Relaxed structures: Cm AlGa3N4(010) [wurtzite (11-20)] on C2/c Ta2O5(110)

2 cells of AlGa3N4(010) on 3 of Ta2O5(110), with [001] along [001]; the film is strained by +1.5% and −3.6% in the plane and +0.7% along its normal. The learned potential PET-MAD placed the film on the substrate, for up to three pairs of terminations. DFT then relaxed up to 6 Å on each side of the interface, with the rest of the substrate held and the rest of the film rigid, and the same atoms of each slab alone.

The interface (24 Al, 72 Ga, 96 N, 120 O and 48 Ta atoms), relaxed in r2SCAN+rVV10:
360
Lattice="5.5109 0 0 0.7559 19.9645 0 0 0 50.4" pbc="T T F"
O 1.065 6.513 6.909
O 4.991 13.168 6.909
O 3.406 19.823 6.909
O 2.091 3.45 7.042
O 0.506 10.105 7.042
O 4.431 16.76 7.042
Ta 2.144 1.623 7.556
Ta 0.559 8.278 7.556
Ta 4.485 14.932 7.556
O 5.141 3.926 7.963
O 3.556 10.581 7.963
O 1.971 17.235 7.963
O 0.434 1.407 8.062
O 4.36 8.062 8.062
O 2.775 14.717 8.062
Ta 1.289 5.003 8.152
Ta 5.215 11.658 8.152
Ta 3.63 18.313 8.152
O 3.338 1.763 8.919
O 1.753 8.418 8.919
O 5.678 15.073 8.919
O 2.851 5.627 9
O 1.266 12.282 9
O 5.192 18.936 9
Ta 4.984 2.69 9.385
Ta 3.399 9.345 9.385
Ta 1.814 16 9.385
O 5.647 5.959 9.476
O 4.062 12.613 9.476
O 2.477 19.268 9.476
O 1.294 3.523 9.812
O 5.22 10.177 9.812
O 3.635 16.832 9.812
O 4.011 3.858 10.546
Ta 4.089 6.007 10.52
O 2.426 10.512 10.546
Ta 2.504 12.662 10.52
O 0.841 17.167 10.546
Ta 0.919 19.317 10.52
O 5.396 1.186 10.623
O 3.811 7.841 10.623
O 2.226 14.495 10.623
O 2.562 1.565 11.543
O 0.977 8.22 11.543
O 4.903 14.874 11.543
Ta 2.196 3.437 11.589
O 2.304 5.546 11.642
Ta 0.611 10.092 11.589
O 0.72 12.2 11.642
Ta 4.537 16.747 11.589
O 4.645 18.855 11.642
O 5.046 5.787 12.322
O 3.461 12.442 12.322
O 1.876 19.097 12.322
O 0.659 3.413 12.582
O 4.585 10.068 12.582
O 3 16.722 12.582
Ta 2.908 0.199 12.807
Ta 1.323 6.854 12.807
Ta 5.249 13.508 12.807
O 3.414 3.611 13.091
O 1.829 10.266 13.091
O 5.755 16.921 13.091
O 4.437 0.906 13.56
O 2.852 7.561 13.56
O 1.267 14.216 13.56
Ta 4.943 4.319 13.843
Ta 3.358 10.973 13.843
Ta 1.773 17.628 13.843
O 1.682 1.105 14.069
O 5.608 7.76 14.069
O 4.023 14.414 14.069
O 1.221 5.385 14.329
O 5.147 12.04 14.329
O 3.562 18.695 14.329
O 3.976 5.638 14.977
O 2.391 12.293 14.977
O 0.806 18.948 14.977
Ta 0.153 1.094 15.101
Ta 4.079 7.749 15.101
Ta 2.494 14.403 15.101
O 5.304 2.971 15.15
O 3.719 9.626 15.15
O 2.134 16.28 15.15
O 2.548 3.305 16.007
O 0.963 9.96 16.007
O 4.889 16.615 16.007
Ta 2.188 5.182 16.056
Ta 0.603 11.837 16.056
Ta 4.529 18.492 16.056
O 3.876 0.638 16.181
O 2.291 7.293 16.181
O 0.706 13.948 16.181
O 1.12 0.891 16.829
O 5.046 7.546 16.829
O 3.461 14.2 16.829
O 0.659 5.171 17.089
O 4.585 11.826 17.089
O 3 18.481 17.089
Ta 2.908 1.957 17.314
Ta 1.323 8.612 17.314
Ta 5.249 15.267 17.314
O 3.414 5.37 17.598
O 1.829 12.024 17.598
O 5.755 18.679 17.598
O 4.437 2.665 18.067
O 2.852 9.319 18.067
O 1.267 15.974 18.067
Ta 4.943 6.077 18.35
Ta 3.358 12.732 18.35
Ta 1.773 19.387 18.35
O 1.682 2.863 18.576
O 5.608 9.518 18.576
O 4.023 16.173 18.576
O 2.806 0.489 18.836
O 1.221 7.144 18.836
O 5.146 13.798 18.836
O 5.537 0.741 19.529
O 3.981 7.389 19.454
O 2.377 14.05 19.494
Ta 0.151 2.821 19.574
O 5.244 4.696 19.622
Ta 4.077 9.53 19.576
Ta 2.49 16.171 19.596
O 3.7 11.394 19.66
O 2.102 18.043 19.658
O 2.431 4.993 20.549
Ta 2.237 6.859 20.535
O 3.806 2.433 20.646
O 2.312 9.042 20.621
O 0.922 11.695 20.619
Ta 0.669 13.531 20.604
Ta 3.656 0.266 20.683
O 0.695 15.748 20.684
O 4.722 18.394 20.655
O 5.036 9.365 21.29
O 0.915 2.84 21.417
O 3.375 16.002 21.358
O 0.646 6.736 21.521
O 4.58 13.578 21.586
O 2.147 0.44 21.714
Ta 2.858 3.556 21.763
Ta 5.202 16.892 21.845
Ta 1.417 10.203 21.865
O 3.411 7.123 22.002
O 1.882 13.815 22.129
O 4.916 0.66 22.174
O 4.243 4.537 22.597
O 2.968 11.064 22.567
O 1.156 17.841 22.607
Ta 5.056 7.786 22.699
Ta 3.489 14.441 22.928
Ta 0.835 1.42 23.103
O 1.211 8.798 23.09
O 5.025 15.601 23.207
O 2.441 2.52 23.289
O 5.919 11.224 23.328
O 4.079 18.037 23.292
O 4.131 9.059 23.864
Ta 4.249 11.001 23.946
Ta 2.436 17.875 23.971
O 2.43 15.844 24.053
Ta 5.228 4.764 24.216
O 4.096 13.029 24.217
O 1.544 4.97 24.291
O 5.015 6.713 24.269
O 2.041 19.923 24.309
O 5.236 2.656 24.363
Ga 4.043 8.305 25.808
N 3.914 0.132 25.948
Al 4.028 2.827 25.923
N 4.166 4.779 25.854
Ga 2.368 5.679 25.861
N 4.131 10.348 25.924
Ga 2.099 0.703 26.032
N 2.255 2.521 26.046
N 2.38 7.542 26.003
Ga 2.626 15.719 26.03
N 2.624 17.69 25.997
N 2.346 12.726 26.085
Al 4.099 13.353 26.066
N 4.356 15.126 26.08
Ga 4.464 18.311 26.206
Ga 2.359 10.937 26.297
N 1.344 5.106 27.438
Ga 5.017 5.672 27.435
N 5.084 7.632 27.371
Al 1.407 8.124 27.441
Ga 1.281 3.172 27.488
N 1.111 0.052 27.567
Ga 4.816 0.683 27.559
N 4.924 2.594 27.56
N 1.368 10.03 27.562
Ga 5.102 10.771 27.558
N 5.101 12.682 27.56
Ga 1.432 13.278 27.606
N 1.596 15.188 27.562
Ga 5.263 15.69 27.581
N 5.461 17.607 27.615
Al 1.739 18.185 27.604
N 4.069 5.092 29.045
Ga 4.126 8.163 29.036
Ga 2.023 0.741 29.14
Al 3.991 3.2 29.09
Ga 2.222 5.704 29.066
N 2.237 7.645 29.104
N 4.174 10.103 29.101
N 3.85 0.139 29.16
N 2.175 2.655 29.157
Ga 2.34 10.684 29.176
N 2.44 12.617 29.163
Al 4.249 13.203 29.164
N 4.368 15.07 29.195
Ga 2.56 15.706 29.163
N 2.63 17.633 29.161
Ga 4.492 18.205 29.205
N 1.077 0.102 30.717
Ga 4.771 0.753 30.731
N 4.83 2.683 30.718
Ga 1.202 3.225 30.709
N 1.287 5.149 30.685
Ga 4.944 5.694 30.687
N 5.054 7.629 30.676
Al 1.368 8.169 30.696
N 1.426 10.056 30.73
Ga 5.114 10.685 30.707
N 5.16 12.623 30.719
Ga 1.521 13.187 30.746
N 1.626 15.105 30.732
Ga 5.313 15.686 30.741
N 5.462 17.605 30.741
Al 1.748 18.198 30.734
N 3.829 0.139 32.306
Ga 1.992 0.709 32.306
N 2.126 2.637 32.305
Al 3.937 3.206 32.305
N 4.013 5.081 32.306
Ga 2.19 5.716 32.306
N 2.237 7.654 32.305
Ga 4.122 8.199 32.305
N 4.207 10.121 32.306
Ga 2.37 10.691 32.306
N 2.504 12.62 32.305
Al 4.315 13.188 32.305
N 4.39 15.063 32.306
Ga 2.568 15.699 32.306
N 2.615 17.636 32.305
Ga 4.5 18.182 32.305
N 1.068 0.09 33.897
Ga 4.757 0.725 33.897
N 4.803 2.663 33.897
Ga 1.177 3.208 33.897
N 1.263 5.13 33.897
Ga 4.937 5.7 33.897
N 5.07 7.628 33.897
Al 1.37 8.197 33.897
N 1.446 10.072 33.897
Ga 5.135 10.708 33.897
N 5.181 12.645 33.897
Ga 1.555 13.191 33.897
N 1.641 15.112 33.897
Ga 5.314 15.682 33.897
N 5.448 17.611 33.897
Al 1.748 18.18 33.897
N 3.829 0.139 35.489
Ga 1.992 0.709 35.489
N 2.126 2.637 35.489
Al 3.937 3.206 35.489
N 4.013 5.081 35.489
Ga 2.19 5.716 35.489
N 2.237 7.654 35.489
Ga 4.122 8.199 35.489
N 4.207 10.121 35.489
Ga 2.37 10.691 35.489
N 2.504 12.62 35.489
Al 4.315 13.188 35.489
N 4.39 15.063 35.489
Ga 2.568 15.699 35.489
N 2.615 17.636 35.489
Ga 4.5 18.182 35.489
N 1.068 0.09 37.081
Ga 4.757 0.725 37.08
N 4.803 2.663 37.08
Ga 1.177 3.208 37.08
N 1.263 5.13 37.081
Ga 4.937 5.7 37.08
N 5.07 7.628 37.08
Al 1.37 8.197 37.08
N 1.446 10.072 37.081
Ga 5.135 10.708 37.08
N 5.181 12.645 37.08
Ga 1.555 13.191 37.08
N 1.641 15.112 37.081
Ga 5.314 15.682 37.08
N 5.448 17.611 37.08
Al 1.748 18.18 37.08
N 3.829 0.139 38.672
Ga 1.992 0.709 38.672
N 2.126 2.637 38.672
Al 3.937 3.206 38.672
N 4.013 5.081 38.672
Ga 2.19 5.716 38.672
N 2.237 7.654 38.672
Ga 4.122 8.199 38.672
N 4.207 10.121 38.672
Ga 2.37 10.691 38.672
N 2.504 12.62 38.672
Al 4.315 13.188 38.672
N 4.39 15.063 38.672
Ga 2.568 15.699 38.672
N 2.615 17.636 38.672
Ga 4.5 18.182 38.672
Ga 4.764 0.728 40.243
Ga 1.173 3.206 40.239
Ga 4.947 5.709 40.238
Al 1.364 8.204 40.239
Ga 5.142 10.71 40.243
Ga 1.55 13.188 40.239
Ga 5.325 15.691 40.238
Al 1.742 18.186 40.239
N 1.08 0.101 40.273
N 4.8 2.666 40.258
N 1.276 5.132 40.275
N 5.061 7.637 40.262
N 1.458 10.083 40.273
N 5.178 12.649 40.258
N 1.654 15.114 40.275
N 5.439 17.619 40.262
N 2.134 2.634 41.849
N 2.244 7.635 41.831
N 2.512 12.617 41.849
N 2.622 17.617 41.831
N 3.835 0.14 41.86
Ga 2.012 0.708 41.907
Al 3.926 3.212 41.87
N 4.028 5.087 41.863
Ga 2.211 5.706 41.904
Ga 4.104 8.206 41.886
N 4.213 10.122 41.86
Ga 2.39 10.691 41.907
Al 4.304 13.194 41.87
N 4.406 15.07 41.863
Ga 2.589 15.688 41.904
Ga 4.482 18.188 41.886
Ga 4.958 0.83 43.24
Ga 1.019 3.324 43.229
Ga 5.129 5.827 43.237
Al 1.204 8.295 43.207
Ga 5.336 10.812 43.24
Ga 1.397 13.307 43.229
Ga 5.507 15.809 43.237
Al 1.582 18.277 43.207
N 4.817 2.645 43.389
N 5.051 7.636 43.435
N 5.195 12.627 43.389
N 5.429 17.618 43.435
N 1.103 0.054 43.462
N 1.311 5.114 43.5
N 1.481 10.036 43.462
N 1.689 15.097 43.5

The strained slab of Cm AlGa3N4(010) [wurtzite (11-20)] alone (24 Al, 72 Ga and 96 N atoms), relaxed in r2SCAN+rVV10:
192
Lattice="5.5109 0 0 0.7559 19.9645 0 0 0 30.72" pbc="T T F"
N 3.873 0.121 6.551
N 2.1 2.635 6.622
N 4.04 5.038 6.592
N 4.251 10.104 6.551
N 2.478 12.617 6.622
N 4.418 15.021 6.592
N 2.26 7.633 6.667
N 2.638 17.615 6.667
Ga 2.172 0.821 6.798
Al 3.765 3.295 6.84
Ga 2.379 5.815 6.797
Ga 3.977 8.309 6.808
Ga 2.549 10.803 6.798
Al 4.142 13.277 6.84
Ga 2.757 15.797 6.797
Ga 4.355 18.291 6.808
Ga 4.771 0.71 8.146
Ga 4.95 5.691 8.144
Ga 5.149 10.692 8.146
Ga 5.328 15.674 8.144
N 1.075 0.09 8.191
N 4.807 2.64 8.227
Ga 1.156 3.208 8.17
N 1.264 5.122 8.193
N 5.078 7.616 8.205
Al 1.361 8.197 8.181
N 1.453 10.072 8.191
N 5.185 12.622 8.227
Ga 1.534 13.191 8.17
N 1.642 15.104 8.193
N 5.456 17.598 8.205
Al 1.739 18.179 8.181
N 3.838 0.136 9.779
Ga 1.999 0.715 9.807
N 2.112 2.642 9.797
Al 3.927 3.207 9.818
N 4.02 5.085 9.784
Ga 2.193 5.718 9.804
N 2.231 7.655 9.803
Ga 4.113 8.196 9.809
N 4.216 10.118 9.779
Ga 2.377 10.698 9.807
N 2.49 12.624 9.797
Al 4.305 13.189 9.818
N 4.398 15.068 9.784
Ga 2.571 15.701 9.804
N 2.609 17.638 9.803
Ga 4.491 18.179 9.809
N 1.065 0.094 11.381
Ga 4.752 0.723 11.375
N 4.807 2.658 11.39
Ga 1.174 3.209 11.383
N 1.259 5.13 11.383
Ga 4.932 5.698 11.376
N 5.066 7.625 11.386
Al 1.364 8.199 11.383
N 1.443 10.076 11.381
Ga 5.13 10.705 11.375
N 5.185 12.64 11.39
Ga 1.552 13.192 11.383
N 1.637 15.112 11.383
Ga 5.31 15.68 11.376
N 5.444 17.607 11.386
Al 1.742 18.181 11.384
N 3.826 0.14 12.97
Ga 1.989 0.71 12.97
N 2.123 2.638 12.97
Al 3.933 3.207 12.97
N 4.009 5.082 12.97
Ga 2.187 5.717 12.97
N 2.234 7.655 12.97
Ga 4.119 8.2 12.97
N 4.204 10.122 12.97
Ga 2.367 10.692 12.97
N 2.5 12.62 12.97
Al 4.311 13.189 12.97
N 4.387 15.064 12.97
Ga 2.565 15.7 12.97
N 2.612 17.637 12.97
Ga 4.497 18.183 12.97
N 1.065 0.091 14.562
Ga 4.754 0.726 14.562
N 4.8 2.664 14.562
Ga 1.174 3.209 14.562
N 1.26 5.131 14.562
Ga 4.933 5.701 14.562
N 5.067 7.629 14.562
Al 1.367 8.198 14.562
N 1.443 10.073 14.562
Ga 5.131 10.709 14.562
N 5.178 12.646 14.562
Ga 1.552 13.191 14.562
N 1.637 15.113 14.562
Ga 5.311 15.683 14.562
N 5.445 17.612 14.562
Al 1.745 18.18 14.562
N 3.826 0.14 16.154
Ga 1.989 0.71 16.154
N 2.123 2.638 16.154
Al 3.933 3.207 16.154
N 4.009 5.082 16.154
Ga 2.187 5.717 16.154
N 2.234 7.655 16.154
Ga 4.119 8.2 16.154
N 4.204 10.122 16.154
Ga 2.367 10.692 16.154
N 2.5 12.62 16.154
Al 4.311 13.189 16.154
N 4.387 15.064 16.154
Ga 2.565 15.7 16.154
N 2.612 17.637 16.154
Ga 4.497 18.183 16.154
N 1.065 0.091 17.745
Ga 4.754 0.726 17.745
N 4.8 2.664 17.745
Ga 1.174 3.209 17.745
N 1.26 5.131 17.745
Ga 4.933 5.701 17.745
N 5.067 7.629 17.745
Al 1.367 8.198 17.745
N 1.443 10.073 17.745
Ga 5.131 10.709 17.745
N 5.178 12.646 17.745
Ga 1.552 13.191 17.745
N 1.637 15.113 17.745
Ga 5.311 15.683 17.745
N 5.445 17.612 17.745
Al 1.745 18.18 17.745
N 3.826 0.14 19.337
Ga 1.989 0.71 19.337
N 2.123 2.638 19.337
Al 3.933 3.207 19.337
N 4.009 5.082 19.337
Ga 2.187 5.717 19.337
N 2.234 7.655 19.337
Ga 4.119 8.2 19.337
N 4.204 10.122 19.337
Ga 2.367 10.692 19.337
N 2.5 12.62 19.337
Al 4.311 13.189 19.337
N 4.387 15.064 19.337
Ga 2.565 15.7 19.337
N 2.612 17.637 19.337
Ga 4.497 18.183 19.337
N 1.077 0.102 20.937
Ga 4.761 0.729 20.908
N 4.796 2.667 20.923
Ga 1.169 3.207 20.904
N 1.273 5.133 20.94
Ga 4.944 5.71 20.902
N 5.058 7.638 20.927
Al 1.36 8.205 20.904
N 1.455 10.084 20.937
Ga 5.139 10.711 20.908
N 5.174 12.649 20.923
Ga 1.547 13.189 20.904
N 1.651 15.115 20.94
Ga 5.322 15.692 20.902
N 5.436 17.62 20.927
Al 1.738 18.187 20.904
N 3.832 0.141 22.525
N 2.131 2.635 22.514
Al 3.923 3.213 22.535
N 4.025 5.088 22.528
N 2.241 7.635 22.496
N 4.21 10.123 22.525
N 2.509 12.617 22.514
Al 4.301 13.195 22.535
N 4.403 15.07 22.528
N 2.619 17.618 22.496
Ga 2.009 0.709 22.572
Ga 2.208 5.707 22.569
Ga 4.101 8.206 22.55
Ga 2.387 10.691 22.572
Ga 2.586 15.689 22.569
Ga 4.479 18.189 22.55
Ga 4.955 0.831 23.905
Ga 1.016 3.325 23.894
Ga 5.126 5.828 23.902
Al 1.201 8.296 23.872
Ga 5.333 10.813 23.905
Ga 1.394 13.307 23.894
Ga 5.504 15.81 23.902
Al 1.579 18.278 23.872
N 1.099 0.055 24.127
N 4.814 2.646 24.054
N 5.048 7.636 24.099
N 1.477 10.037 24.127
N 5.192 12.628 24.054
N 5.426 17.619 24.099
N 1.308 5.115 24.164
N 1.686 15.098 24.164
